Relaxed structures: amorphous SiO2/HfO2 with an oxide layer of 50% Pr and 50% Sr

Each slab has the added oxide between SiO2 below and HfO2 above. Learned potentials melted, quenched and relaxed it. DFT then relaxed only its middle, for up to 12 steps.

A slab (Hf24O106Pr4Si24Sr4), relaxed in r2SCAN:
162
Lattice="10.5 0 0 0 10.5 0 0 0 29" pbc="T T F"
O 4.413 2.258 5.071
O 3.94 5.146 5.121
O 2.058 3.404 5.259
O 4.41 7.723 5.375
O 2.868 0.084 5.531
O 1.858 6.798 5.53
O 5.436 10.142 5.462
Si 3.628 3.621 5.604
O 9.622 7.086 5.579
O 7.02 7.79 5.736
Si 4.308 0.776 5.819
O 0.536 1.276 5.768
Si 3.434 6.524 5.856
O 0.703 9.109 5.949
Si 5.616 8.594 6.026
O 10.113 3.799 6.1
Si 0.883 2.815 6.189
O 7.891 5.193 6.209
Si 0.564 7.515 6.207
Si 8.194 6.815 6.33
Si 1.424 10.497 6.268
O 8.135 2.381 6.921
Si 8.693 3.921 6.873
O 3.928 3.719 7.193
O 4.317 1.161 7.411
O 3.536 6.479 7.466
O 5.439 8.671 7.642
O 1.507 2.741 7.705
O 0.491 7.145 7.803
O 1.609 0.13 7.89
O 6.822 0.281 7.939
O 8.406 7.182 7.911
Si 4.563 2.6 8.148
Si 7.302 1.797 8.205
O 6.127 2.892 8.246
O 8.848 4.271 8.434
Si 1.221 1.483 8.692
Si 9.74 7.282 8.849
Si 6.03 9.64 8.793
Si 3.641 6.427 9.073
O 10.193 1.413 9.189
O 5.029 5.634 9.435
O 9.856 8.671 9.605
O 7.858 1.825 9.749
O 4.063 2.675 9.672
O 2.321 5.725 9.731
O 4.779 10.225 9.696
O 3.806 7.878 9.751
O 6.866 8.711 9.828
Si 8.954 4.767 9.931
O 9.794 6.114 9.967
O 1.973 1.391 10.135
O 7.456 4.955 10.366
Si 9.305 2.001 10.453
Si 5.977 5.363 10.707
Si 3.964 9.18 10.699
O 9.617 3.572 10.801
Si 3.057 2.377 10.889
Pr 0.381 9.814 11.172
O 2.233 3.678 11.306
Si 2.074 5.295 11.3
Si 6.556 8.329 11.365
O 2.608 9.495 11.435
O 6.212 6.747 11.63
O 9.707 1.261 11.806
O 5.385 4.364 11.782
O 5.141 8.985 11.874
O 3.196 6.147 12.12
O 0.764 5.477 12.201
O 7.74 8.96 12.23
O 3.561 1.754 12.284
O 10.251 8.514 13.017
Hf 4.698 5.502 13.307
Si 8.709 8.621 13.55
Pr 10.363 3.282 13.732
Si 3.675 2.266 13.879
O 3.787 3.91 13.918
Pr 1.357 6.97 13.951
O 8.006 7.252 14.069
O 8.178 3.53 14.339
Sr 5.913 9.834 14.318
O 4.945 1.524 14.504
O 10.057 5.415 14.496
O 3.738 6.75 14.648
O 8.465 9.816 14.567
O 2.27 2.054 14.707
Hf 7.999 5.422 14.883
O 5.917 5.24 15.057
O 0.331 7.423 15.997
O 0.258 3.374 16.127
Sr 6.37 2.622 16.168
O 2.123 5.094 16.176
Hf 4.1 5.484 16.265
O 6.261 9.475 16.534
Hf 0.151 5.52 16.57
Hf 2.102 2.869 16.701
O 4.12 3.543 16.818
O 8.482 5.494 16.781
Sr 9.101 9.311 16.842
O 1.407 1.096 17.787
O 7.675 1.078 17.811
O 4.383 0.918 17.859
O 4.569 6.399 17.869
Hf 6.087 10.26 18.266
O 0.228 5.85 18.482
O 1.978 3.426 18.708
O 2.424 8.402 18.692
Hf 2.896 10.363 18.653
O 6.778 3.571 18.831
O 7.566 8.868 18.936
Pr 8.075 5.454 19.11
O 10.353 8.946 19.057
O 4.67 9.266 19.334
O 9.561 3.31 19.45
Hf 7.897 2.071 19.532
Sr 4.422 3.138 19.46
Hf 0.747 2.196 19.575
Hf 0.954 7.291 19.576
Hf 4.356 7.322 19.621
O 9.512 0.725 20.21
O 2.465 1.002 20.203
O 6.282 1.028 20.18
O 6.058 6.347 20.203
O 2.68 6.338 20.251
O 9.499 6.934 20.348
Hf 8.84 8.997 20.295
O 0.873 2.415 21.844
O 4.374 2.413 21.841
O 7.875 2.413 21.841
O 4.373 7.664 21.846
O 7.878 7.662 21.849
O 0.873 7.666 21.851
O 0.876 5.14 22.044
O 4.374 5.139 22.042
O 7.877 5.138 22.041
O 0.876 10.388 22.041
O 4.376 10.387 22.038
O 7.88 10.386 22.041
Hf 2.626 1.002 22.326
Hf 6.128 1 22.326
Hf 9.627 1.002 22.328
Hf 2.625 6.254 22.334
Hf 6.127 6.251 22.332
Hf 9.626 6.254 22.335
Hf 0.875 3.666 23.429
Hf 4.375 3.664 23.427
Hf 7.876 3.664 23.427
Hf 0.876 8.918 23.434
Hf 4.377 8.917 23.43
Hf 7.878 8.916 23.432
O 2.628 2.371 23.797
O 6.126 2.372 23.795
O 9.623 2.37 23.8
O 2.631 7.622 23.806
O 6.123 7.623 23.801
O 9.624 7.621 23.809
O 2.624 4.812 23.857
O 6.126 4.812 23.855
O 9.626 4.811 23.857
O 2.625 10.064 23.854
O 6.128 10.064 23.853
O 9.628 10.063 23.857

A slab (Hf24O106Pr4Si24Sr4), relaxed in r2SCAN:
162
Lattice="10.5 0 0 0 10.5 0 0 0 29" pbc="T T F"
O 0.461 9.756 5.088
O 0.655 1.933 5.194
O 9.621 7.134 5.284
O 3.019 0.403 5.521
O 9.746 4.379 5.588
Si 1.363 0.512 5.698
Si 9.87 8.713 5.782
O 8.379 9.39 5.772
Si 10.28 2.947 6.178
Si 9.252 5.818 6.231
O 5.738 10.232 6.201
O 7.651 5.815 6.637
O 3.642 8.702 6.639
Si 4.124 10.233 6.579
O 8.962 2.128 6.717
O 4.944 6.432 6.715
Si 7.14 9.61 6.829
O 2.16 6.698 7.178
O 0.056 8.493 7.235
O 1.25 0.537 7.314
Si 6.43 6.566 7.429
Si 3.674 7.267 7.35
O 0.745 3.134 7.494
O 6.796 8.162 7.492
O 10.139 5.967 7.588
Si 0.728 7.141 7.83
O 7.773 0.113 7.942
O 4.055 0.388 8.072
Si 8.644 1.46 8.168
Si 0.999 1.764 8.351
O 3.961 7.389 8.945
O 10.056 1.37 9.026
O 6.143 5.999 8.951
O 7.645 2.34 9.129
O 2.283 1.861 9.337
Si 3.759 1.143 9.433
O 0.779 7.523 9.414
O 5.066 2.048 9.612
Si 6.562 1.809 10.227
O 6.801 8.202 10.255
O 9.205 9.174 10.254
O 2.829 5.51 10.427
Si 6.476 6.638 10.411
Si 3.629 6.897 10.459
O 6.961 0.262 10.587
Si 0.158 8.512 10.557
O 3.713 0.129 10.693
O 1.155 9.825 10.699
Si 7.713 9.359 10.918
O 0.917 3.729 11.115
O 5.057 6.531 11.208
O 7.629 5.889 11.252
O 3.057 8.148 11.341
Si 2.612 9.706 11.481
O 6.326 2.61 11.624
Si 2.194 4.524 11.622
O 0.183 7.747 11.965
Pr 0.445 1.798 12.127
O 8.775 2.149 12.117
O 3.276 3.524 12.306
O 7.883 9.133 12.492
O 1.82 5.715 12.703
Si 7.467 2.633 12.85
Si 8.168 5.608 12.779
O 9.752 5.49 12.878
O 2.396 10.446 12.882
Si 0.49 6.551 13.091
O 7.448 4.241 13.29
Pr 4.403 1.618 13.462
Sr 4.827 5.41 13.547
O 7.639 6.779 13.766
Si 7.425 8.452 13.926
O 6.768 1.759 13.991
O 5.893 8.611 14.246
O 0.104 1.619 14.342
O 0.533 7.25 14.504
Sr 0.6 9.729 14.737
O 4.635 3.343 14.863
O 8.511 9.019 15.002
O 3.377 5.689 15.172
O 4.542 0.655 15.639
O 1.044 4.142 15.995
O 2.575 9.518 16.046
O 2.169 1.73 16.195
Hf 0.011 2.473 16.172
O 8.72 3.402 16.207
Hf 3.099 3.983 16.153
Pr 6.357 2.306 16.366
Si 3.146 0.472 16.503
Sr 1.993 7.066 16.511
Sr 5.202 8.852 16.502
Pr 8.941 5.683 16.893
Hf 8.648 9.308 17.049
O 10.127 0.322 17.137
O 7.043 0.151 17.26
O 7.305 7.745 17.264
O 10.139 7.91 17.412
O 4.26 2.838 17.517
O 3.274 5.295 17.642
O 3.548 0.258 18.11
O 0.237 2.553 18.337
O 7.251 5.484 18.438
O 3.608 7.831 18.428
O 0.119 5.604 18.493
O 7.086 2.428 18.614
Hf 0.21 0.624 19.139
O 8.42 9.31 19.1
Hf 7.061 0.469 19.3
Hf 7.068 7.555 19.318
O 1.254 9.338 19.347
Hf 3.713 2.498 19.413
Hf 0.159 7.563 19.413
O 5.718 9.268 19.369
Hf 3.636 5.729 19.457
Hf 3.597 9.334 19.56
Hf 0.3 3.998 19.697
O 2.349 4.05 19.78
Hf 7.042 4.008 19.766
O 4.962 4.111 19.805
O 8.961 1.09 20.04
O 1.949 1.345 20.018
O 5.251 1.256 20.074
O 5.419 6.643 20.076
O 1.867 6.677 20.084
O 8.862 6.933 20.066
O 8.934 4.161 20.239
O 0.137 2.745 21.662
O 3.634 2.747 21.66
O 7.135 2.748 21.66
O 0.139 7.998 21.656
O 3.637 7.997 21.657
O 7.139 7.998 21.657
O 0.136 0.219 21.856
O 3.636 0.22 21.852
O 7.138 0.222 21.854
O 0.133 5.47 21.856
O 3.637 5.47 21.855
O 7.134 5.47 21.855
Hf 1.886 1.334 22.144
Hf 5.387 1.335 22.142
Hf 8.888 1.335 22.145
Hf 1.885 6.584 22.14
Hf 5.386 6.585 22.141
Hf 8.884 6.584 22.142
Hf 0.135 3.998 23.246
Hf 3.635 3.997 23.244
Hf 7.133 3.998 23.244
Hf 0.136 9.245 23.243
Hf 3.636 9.248 23.242
Hf 7.137 9.248 23.242
O 1.886 2.702 23.617
O 5.385 2.701 23.614
O 8.887 2.703 23.617
O 1.885 7.952 23.611
O 5.388 7.954 23.612
O 8.886 7.953 23.613
O 1.885 5.143 23.667
O 5.385 5.144 23.669
O 8.882 5.144 23.67
O 1.887 10.393 23.67
O 5.385 10.394 23.666
O 8.885 10.394 23.671

A slab (Hf24O106Pr4Si24Sr4), relaxed in r2SCAN:
162
Lattice="10.5 0 0 0 10.5 0 0 0 30" pbc="T T F"
O 3.448 8.718 5.492
O 0.634 7.739 5.647
O 6.03 9.548 5.622
O 8.596 8.468 5.981
O 4.009 0.845 6.089
Si 2.166 7.961 6.218
Si 4.506 9.771 6.204
O 7.993 0.663 6.254
O 9.42 3.087 6.372
O 2.666 6.396 6.444
Si 7.485 9.611 6.395
O 9.349 5.873 6.464
Si 9.773 7.464 6.537
O 10.472 0.589 6.638
O 3.148 3.468 6.556
Si 9.185 1.55 6.932
Si 3.411 1.947 7.151
Si 9.834 4.478 7.177
Si 2.521 4.906 7.152
O 0.948 4.583 7.326
O 1.863 9.152 7.333
Si 1.078 0.036 7.694
O 2.069 1.305 7.809
O 4.611 9.432 7.801
O 7.209 9.273 7.958
O 10.144 7.732 8.114
O 4.399 2.02 8.449
O 8.902 1.745 8.532
O 3.348 5.159 8.51
O 9.188 4.302 8.666
Si 5.838 8.989 8.756
O 0.243 10.16 9.034
O 5.655 7.423 9.144
Si 0.167 8.55 9.39
Si 9.166 2.932 9.595
O 1.657 7.997 9.681
Si 3.915 2.158 10.036
Si 3.7 5.096 10.079
O 6.147 9.83 10.109
O 5.315 5.22 10.314
O 0.054 2.514 10.385
O 2.604 1.253 10.462
O 3.334 3.6 10.498
Si 6.132 6.604 10.469
O 7.878 3.095 10.572
O 7.726 6.608 10.582
O 9.799 8.154 10.657
O 5.33 1.952 10.804
O 2.896 6.172 11.01
Si 2.414 7.741 11.058
O 3.73 8.679 11.129
Si 1.168 1.618 11.228
Si 6.727 2.414 11.5
Si 8.669 7.502 11.615
Si 6.804 10.008 11.565
O 0.495 0.198 11.753
O 7.436 0.964 11.914
O 5.673 7.238 11.915
O 7.884 8.913 12.029
O 1.55 8.243 12.332
Si 4.678 8.451 12.428
O 1.555 2.477 12.557
O 5.545 9.844 12.579
O 6.386 3.313 12.768
O 9.087 6.626 12.856
Si 1.024 9.667 12.967
O 2.179 0.172 13.615
O 4.124 8.123 13.848
Si 1.71 1.756 14.04
O 10.491 9.323 14.118
Pr 8.695 0.361 14.447
Sr 5.753 6.305 14.431
Si 6.398 3.287 14.46
Sr 4.413 0.233 14.643
O 0.211 1.829 14.657
Pr 9.685 5.187 14.692
O 6.509 1.712 14.843
O 7.705 4.22 14.773
O 2.821 2.303 15.023
O 5.131 4.077 15.05
O 7.711 9.31 15.625
O 9.599 6.793 16.274
O 0.101 3.983 16.503
O 6.183 7.207 16.482
O 8.932 1.226 16.575
O 1.45 0.22 16.651
Hf 0.191 1.975 16.8
O 3.153 7.317 16.785
Pr 1.079 8.345 16.758
O 4.304 9.95 16.816
Sr 3.374 4.047 16.854
Hf 8.017 7.959 17.069
Sr 6.65 0.856 17.219
Hf 4.765 7.881 17.71
Hf 3.034 0.51 17.957
O 4.452 2.049 17.96
O 1.814 2.289 18.09
O 9.646 8.885 18.056
O 6.77 9.086 18.283
Pr 9.833 5.089 18.581
O 1.413 6.08 18.63
O 7.922 6.477 18.638
O 5 6.166 18.828
O 9.911 2.555 19.02
O 1.688 9.535 18.971
O 6.778 2.363 19.129
O 4.449 9.432 19.305
Hf 10.129 9.551 19.849
Hf 4.801 2.488 19.91
O 3.121 3.817 19.88
Hf 6.609 5.859 20.046
O 8.324 0.069 20.121
O 3.075 1.115 20.09
Hf 1.406 2.482 20.066
Hf 6.504 9.589 20.178
Hf 8.288 2.436 20.297
O 8.233 4.385 20.274
Hf 2.349 5.687 20.256
Hf 2.892 9.354 20.562
O 0.446 0.754 20.741
O 5.579 4.199 20.747
O 0.683 4.337 20.671
O 3.128 7.478 20.656
O 0.162 7.923 20.741
O 5.599 0.778 20.796
O 6.121 7.72 20.767
O 1.746 2.5 22.349
O 1.748 5.988 22.344
O 6.997 5.992 22.347
O 1.748 9.491 22.349
O 6.998 9.486 22.35
O 6.996 2.49 22.35
O 4.471 2.489 22.543
O 9.719 2.494 22.541
O 4.472 5.989 22.54
O 9.722 5.992 22.537
O 4.472 9.488 22.541
O 9.724 9.494 22.543
Hf 0.336 0.745 22.833
Hf 5.587 0.739 22.834
Hf 0.339 4.243 22.831
Hf 5.587 4.241 22.833
Hf 0.339 7.74 22.828
Hf 5.59 7.739 22.833
Hf 3.002 2.491 23.932
Hf 8.253 2.491 23.933
Hf 3.003 5.989 23.929
Hf 8.256 5.99 23.931
Hf 3.004 9.488 23.931
Hf 8.254 9.489 23.932
O 1.71 0.746 24.302
O 6.959 0.74 24.303
O 1.711 4.247 24.306
O 6.962 4.243 24.303
O 1.712 7.74 24.3
O 6.962 7.741 24.307
O 4.15 0.737 24.356
O 9.4 0.742 24.358
O 4.152 4.239 24.357
O 9.403 4.241 24.356
O 4.152 7.739 24.357
O 9.404 7.739 24.353

A slab (Hf24O106Pr4Si24Sr4), relaxed in r2SCAN:
162
Lattice="10.5 0 0 0 10.5 0 0 0 29" pbc="T T F"
O 6.463 9.793 5.112
O 0.962 0.732 5.165
O 8.982 10.395 5.172
O 8.366 7.775 5.349
O 3.79 0.089 5.393
O 9.45 2.54 5.413
O 7.145 3.904 5.492
O 9.337 5.275 5.722
Si 7.912 9.303 5.69
Si 9.97 1.032 5.773
O 4.889 5.607 5.795
O 4.597 8.189 5.84
Si 5.062 9.721 5.949
Si 2.286 0.317 6.029
O 4.737 3.018 6.035
Si 8.681 3.822 6.06
Si 5.747 4.28 6.227
Si 9.066 6.73 6.404
Si 4.341 6.861 6.7
O 0.046 7.358 6.734
O 1.889 9.407 6.741
O 2.49 1.681 6.903
O 2.732 6.909 7.046
Si 3.699 2.698 7.225
Si 1.471 7.931 7.298
O 7.829 9.237 7.324
O 9.979 0.842 7.389
O 5.452 10.163 7.489
O 8.748 3.639 7.68
O 8.011 6.479 7.664
O 3.157 4.156 7.765
O 6.177 4.528 7.778
O 5.326 6.929 8.01
O 4.516 2.015 8.444
O 0.675 4.201 8.404
Si 6.609 5.971 8.385
Si 6.807 9.943 8.379
O 1.353 8.189 8.893
Si 10.02 0.893 9.039
Si 9.683 3.824 8.966
Si 2.159 4.479 8.996
O 6.846 0.915 9.086
O 2.475 5.959 9.517
O 6.524 8.787 9.492
O 9.514 2.358 9.638
O 9.214 10.16 9.649
O 1.031 0.915 9.727
Si 5.354 1.35 9.667
Si 2.389 7.49 9.923
O 9.256 5.03 9.972
O 6.735 5.726 9.962
O 3.861 8.074 10.04
O 4.741 10.439 10.282
O 2.381 3.664 10.371
Si 5.199 8.896 10.437
O 5.504 2.211 11.019
Si 7.999 5.418 10.965
Si 1.229 1.193 11.333
O 1.549 7.678 11.293
Pr 9.819 8.804 11.404
O 8.152 6.942 11.626
O 2.759 1.114 11.786
O 5.717 8.276 11.837
Si 1.827 3.867 11.906
O 0.72 2.668 11.984
O 7.817 4.341 12.081
O 0.321 0.166 12.19
O 1.147 5.304 12.241
Si 7.091 7.818 12.638
Hf 4.341 1.969 12.729
Si 1.544 6.829 12.722
Pr 7.658 2.186 12.893
O 3.096 3.675 12.891
O 8.045 9.086 12.942
O 2.994 6.894 13.394
O 5.638 3.327 13.481
O 0.514 7.675 13.592
O 5.903 0.722 13.656
Pr 4.838 5.421 13.701
O 6.597 6.943 13.872
Sr 1.061 0.816 14.465
O 3.583 0.934 14.474
O 8.859 1.361 14.633
Si 5.078 0.73 15.1
Sr 7.938 9.618 15.364
Pr 2.154 7.68 15.625
O 1.143 2.829 15.726
O 3.618 5.556 15.686
O 5.456 2.064 15.957
O 0.761 5.86 16.004
O 5.492 9.926 15.974
O 0.797 9.519 16.214
Hf 2.089 4.354 16.351
Sr 9.425 2.459 16.67
O 8.812 4.605 17.567
O 9.135 0.254 17.681
O 3.57 3.745 17.687
Sr 5.212 5.894 17.714
O 9.153 7.748 17.666
O 6.539 7.961 17.663
O 3.783 8.052 17.66
O 3.806 0.625 17.847
Hf 10.222 5.982 17.807
Hf 5.084 2.304 17.863
Hf 10.499 9.259 18.01
Hf 5.322 9.5 18.089
O 1.221 4.657 18.226
O 1.189 7.431 18.187
O 6.44 0.862 18.28
O 6.354 3.717 18.363
Hf 7.78 7.719 19.317
O 1.497 9.646 19.31
Hf 8.058 0.515 19.399
O 1.49 2.267 19.399
Hf 7.929 4.349 19.377
Hf 2.759 7.828 19.358
Hf 2.685 0.729 19.479
Hf 2.608 3.927 19.476
O 6.789 6.026 19.596
O 8.768 2.428 19.735
O 3.531 5.924 19.724
O 6.721 9.396 19.707
O 9.415 5.947 19.793
O 4.085 2.415 19.892
O 4.042 9.415 19.882
O 9.299 9.356 19.867
O 2.833 0.674 21.535
O 8.086 0.68 21.52
O 2.834 4.164 21.541
O 8.086 4.176 21.521
O 2.836 7.662 21.534
O 8.088 7.674 21.518
O 0.111 0.676 21.73
O 5.357 0.676 21.718
O 0.112 4.174 21.733
O 5.359 4.174 21.724
O 0.114 7.677 21.725
O 5.36 7.672 21.714
Hf 4.239 2.424 22.02
Hf 9.495 2.426 22.012
Hf 4.241 5.922 22.019
Hf 9.497 5.926 22.009
Hf 4.243 9.422 22.012
Hf 9.498 9.426 22.009
Hf 1.579 0.672 23.121
Hf 6.827 0.677 23.103
Hf 1.577 4.171 23.125
Hf 6.83 4.177 23.106
Hf 1.578 7.671 23.119
Hf 6.83 7.676 23.1
O 0.427 2.424 23.549
O 2.87 2.417 23.499
O 5.678 2.426 23.54
O 8.117 2.43 23.478
O 0.426 5.926 23.546
O 2.869 5.921 23.494
O 5.679 5.929 23.54
O 8.118 5.93 23.473
O 0.427 9.424 23.547
O 2.87 9.418 23.482
O 5.679 9.426 23.533
O 8.117 9.427 23.47

A slab (Hf24O106Pr4Si24Sr4), relaxed in r2SCAN:
162
Lattice="10.5 0 0 0 10.5 0 0 0 30" pbc="T T F"
O 3.967 4.629 5.469
O 3.258 1.998 5.705
O 1.226 3.705 5.761
O 4.621 7.228 5.802
Si 2.859 3.557 6.064
O 6.643 5.344 6.132
Si 5.016 5.669 6.216
O 9.648 1.973 6.533
O 9.304 4.615 6.512
O 6.356 9.007 6.467
O 3.869 9.921 6.521
O 8.404 7.239 6.57
Si 10.417 3.417 6.743
Si 4.815 8.59 6.736
O 8.76 9.915 6.694
Si 8.084 5.656 6.897
Si 3.644 0.997 6.951
Si 7.81 8.662 7.099
Si 8.967 0.831 7.481
O 5.014 1.647 7.54
O 2.965 3.715 7.676
O 4.716 5.544 7.794
O 7.546 1.38 8.04
O 2.458 1.23 8.093
O 0.539 3.223 8.262
O 4.599 8.04 8.266
O 2.336 6.853 8.45
O 8.011 5.58 8.526
Si 2.073 2.758 8.628
Si 6.07 1.26 8.687
Si 3.93 6.607 8.692
O 7.625 8.585 8.732
O 9.85 0.458 8.776
O 5.637 10.237 9.055
O 10.43 6.488 9.25
O 0.984 8.976 9.341
Si 1.232 7.375 9.573
Si 8.887 5.949 9.801
Si 6.761 9.421 9.855
Si 0.067 10.131 9.933
O 5.885 2.159 10.025
O 2.584 2.688 10.12
O 4.735 6.351 10.175
O 9.171 4.635 10.678
O 7.685 6.686 10.661
O 7.638 0.012 10.753
O 0.711 0.846 10.787
O 5.966 8.53 10.894
Si 6.062 6.924 11.023
O 9.716 9.244 11.034
O 1.663 7.1 11.12
Si 2.81 3.104 11.645
O 2.277 4.593 11.617
Si 5.83 2.276 11.662
O 4.386 3.116 12.046
O 7.09 3.353 12.002
Si 8.631 10.078 11.97
Si 0.293 1.627 12.146
Si 8.642 4.001 12.079
O 9.873 2.928 12.268
Si 1.946 5.979 12.328
O 5.767 1.057 12.642
O 1.844 2.101 12.595
O 6.042 6.683 12.611
O 9.701 0.541 12.808
O 7.999 9.076 13.033
O 3.26 6.44 13.145
O 8.533 4.973 13.329
O 0.695 5.814 13.278
Sr 10.285 7.988 13.354
O 4.465 8.742 13.446
Hf 6.353 8.409 14.017
Pr 6.212 4.894 14.122
Si 3.296 7.802 14.066
O 1.927 8.629 14.101
Sr 3.775 0.51 14.29
O 5.876 9.979 15.188
Pr 10.255 4.713 15.27
O 6.67 6.937 15.302
O 10.102 7.27 15.512
O 7.513 3.865 15.623
O 3.692 7.364 15.575
O 1.394 2.833 15.652
O 4.742 4.368 16.174
O 8.096 9.223 16.192
O 4.493 1.754 16.46
O 2.417 10.228 16.474
Si 6.864 10.22 16.473
O 7.379 1.228 16.634
O 1.632 5.265 16.701
Hf 6.279 2.899 16.783
Hf 2.857 3.463 16.816
Pr 1.659 7.967 16.777
Hf 8.757 7.44 17.009
Sr 0.299 1.034 17.209
O 9.489 5.557 17.331
Pr 5.066 6.669 17.335
Hf 3.836 0.237 17.81
O 5.902 9.807 17.752
O 10.078 8.375 18.116
O 2.514 1.775 18.228
O 3.514 8.681 18.333
O 10.409 3.188 18.406
O 7.123 7.45 18.364
O 6.568 3.473 18.593
Hf 0.595 5.068 18.58
O 2.822 4.207 18.697
O 1.655 6.823 19.058
O 10.375 0.609 19.496
O 4.63 1.249 19.516
O 4.643 6.343 19.518
Hf 6.721 9.154 19.681
O 7.32 0.497 19.779
O 9.813 5.949 19.911
Hf 3.2 2.728 20.013
Hf 3.301 7.665 20.094
Hf 10.312 7.844 20.117
Hf 6.468 2.198 20.196
Hf 10.09 2.301 20.196
Sr 7.167 5.618 20.185
O 8.417 8.536 20.621
O 8.269 3.236 20.677
O 1.348 3.279 20.701
O 4.925 3.512 20.745
O 5.002 8.85 20.656
O 1.515 8.693 20.754
O 3.175 2.148 22.342
O 10.17 2.148 22.338
O 6.672 2.15 22.341
O 3.174 7.399 22.341
O 6.668 7.399 22.343
O 10.173 7.398 22.338
O 3.176 4.675 22.534
O 6.669 4.676 22.535
O 10.174 4.673 22.533
O 3.175 9.925 22.534
O 6.671 9.927 22.532
O 10.172 9.925 22.533
Hf 1.425 3.56 22.821
Hf 4.922 3.558 22.825
Hf 8.421 3.56 22.822
Hf 1.423 8.811 22.82
Hf 4.923 8.808 22.823
Hf 8.422 8.811 22.822
Hf 3.175 0.894 23.925
Hf 6.673 0.896 23.925
Hf 10.174 0.898 23.922
Hf 3.175 6.145 23.924
Hf 6.672 6.144 23.926
Hf 10.174 6.145 23.921
O 1.419 2.191 24.295
O 4.926 2.189 24.301
O 8.425 2.19 24.297
O 1.426 4.997 24.348
O 8.422 4.995 24.348
O 1.42 7.439 24.291
O 4.923 7.438 24.299
O 8.424 7.436 24.292
O 1.425 10.249 24.346
O 8.422 10.247 24.348
O 4.921 4.995 24.356
O 4.924 10.246 24.352

A slab (Hf24O106Pr4Si24Sr4), relaxed in r2SCAN:
162
Lattice="10.5 0 0 0 10.5 0 0 0 30" pbc="T T F"
O 2.502 4.258 5.452
O 5.231 5.897 5.674
O 10.445 3.09 5.87
Si 3.899 4.96 6.101
O 7.493 2.953 6.296
O 7.966 6.501 6.33
O 4.702 3.563 6.429
Si 1.437 3.488 6.465
Si 9.06 3.06 6.811
Si 6.396 6.218 6.818
O 0.376 6.528 6.843
O 2.119 2.193 7.129
O 3.147 6.063 7.074
Si 6.14 3.351 7.178
Si 9.309 6.097 7.213
O 9.16 4.525 7.455
O 5.918 7.503 7.673
O 9.197 1.808 7.844
O 1.319 4.409 7.825
O 6.425 4.864 7.755
Si 1.668 5.991 7.764
O 5.834 2.175 8.248
O 5.696 10.062 8.412
O 3.481 0.656 8.494
Si 2.323 1.757 8.681
O 9.209 6.753 8.662
Si 6.169 8.598 8.833
Si 5.029 0.92 8.912
O 7.749 8.847 9.024
O 0.892 1.212 9.203
O 1.892 6.64 9.244
Si 9.854 1.72 9.326
Si 8.9 7.955 9.704
O 2.906 2.674 9.921
O 9.911 3.235 9.874
O 5.463 8.125 10.182
O 10.06 8.972 10.173
O 9.042 0.811 10.361
O 5.019 1.155 10.511
Si 1.566 6.301 10.824
O 8.08 4.93 10.851
Si 9.574 4.278 11.013
O 0.172 5.479 10.979
Si 3.83 2.076 11.143
O 8.409 7.417 11.152
Si 9.776 10.168 11.266
O 1.505 7.747 11.59
O 2.679 5.48 11.692
O 0.682 0.236 11.776
Si 5.554 8.018 11.777
O 4.542 3.302 11.87
Si 7.74 6.157 11.868
O 6.202 6.568 12.106
O 3.071 1.124 12.215
O 4.044 8.163 12.283
O 9.476 3.528 12.466
O 6.353 9.193 12.5
O 8.896 9.832 12.56
Si 2.53 8.105 12.795
Si 1.708 0.548 12.969
O 6.806 3.717 13.125
Si 5.188 3.705 13.292
Si 2.93 5.379 13.338
O 8.397 5.698 13.316
Si 8.333 4.026 13.524
O 2.209 9.521 13.507
Si 7.589 9.639 13.534
O 4.545 5.184 13.608
O 2.42 6.89 13.883
O 7.036 0.515 14.154
O 1.317 1.377 14.218
O 2.131 4.311 14.164
Sr 4.609 0.102 14.278
O 4.869 2.689 14.47
O 7.871 8.489 14.606
O 8.695 3.584 15.005
Sr 0.081 5.437 15.152
O 4.62 8.533 15.435
Pr 6.245 7.013 15.925
Pr 6.91 2.012 15.982
Sr 0.041 1.951 16.124
Pr 3.387 3.463 16.322
Sr 9.569 8.771 16.432
O 4.802 1.137 16.602
O 8.516 0.613 16.742
O 4.707 5.37 16.717
O 1.005 6.861 16.726
Pr 2.732 8.393 16.664
O 1.244 4.112 16.751
O 8.457 6.511 16.881
O 1.231 10.246 16.866
O 5.941 7.386 18.197
O 6.697 2.001 18.346
Hf 1.272 5.479 18.299
O 2.868 1.776 18.378
O 9.906 4.361 18.483
Hf 4.84 0.695 18.559
O 10.201 1.658 18.559
O 3.136 4.423 18.555
O 9.865 9.618 18.646
O 3.274 9.711 18.561
O 6.532 9.955 18.575
O 6.635 4.749 18.659
Hf 8.465 5.756 18.74
O 2.851 6.989 18.738
Hf 1.325 0.387 18.806
Hf 8.311 0.596 18.813
Hf 4.77 5.774 18.828
O 10.425 6.76 19.247
O 8.082 7.293 20.006
Hf 6.43 8.473 19.978
O 4.829 2.032 20.084
Hf 2.998 3.065 20.088
Hf 10.109 3.09 20.097
Hf 6.612 3.243 20.06
Hf 3.251 8.432 20.152
Hf 9.839 8.388 20.173
O 8.32 2.01 20.288
O 1.345 1.858 20.422
O 1.305 4.477 20.42
O 4.838 7.198 20.417
O 1.32 9.417 20.415
O 4.813 4.503 20.533
O 4.791 9.781 20.545
O 8.356 4.51 20.576
O 8.224 9.764 20.565
O 3.046 3.337 22.207
O 6.548 3.339 22.206
O 10.049 3.337 22.207
O 3.047 8.588 22.21
O 6.551 8.588 22.209
O 10.05 8.588 22.209
O 3.052 0.613 22.403
O 6.553 0.614 22.4
O 10.053 0.613 22.403
O 3.053 5.864 22.403
O 6.554 5.866 22.401
O 10.054 5.864 22.403
Hf 1.303 4.749 22.693
Hf 4.803 4.75 22.69
Hf 8.303 4.751 22.691
Hf 1.302 9.999 22.694
Hf 4.802 10.001 22.692
Hf 8.302 10 22.693
Hf 3.053 2.086 23.791
Hf 6.553 2.087 23.789
Hf 10.053 2.086 23.791
Hf 3.055 7.334 23.793
Hf 6.554 7.335 23.792
Hf 10.055 7.335 23.793
O 1.303 0.938 24.217
O 4.804 0.939 24.216
O 8.303 0.939 24.216
O 1.299 3.379 24.166
O 4.8 3.38 24.162
O 8.3 3.38 24.162
O 1.306 6.187 24.218
O 4.805 6.189 24.217
O 8.304 6.189 24.216
O 1.3 8.629 24.168
O 4.8 8.63 24.165
O 8.303 8.63 24.166
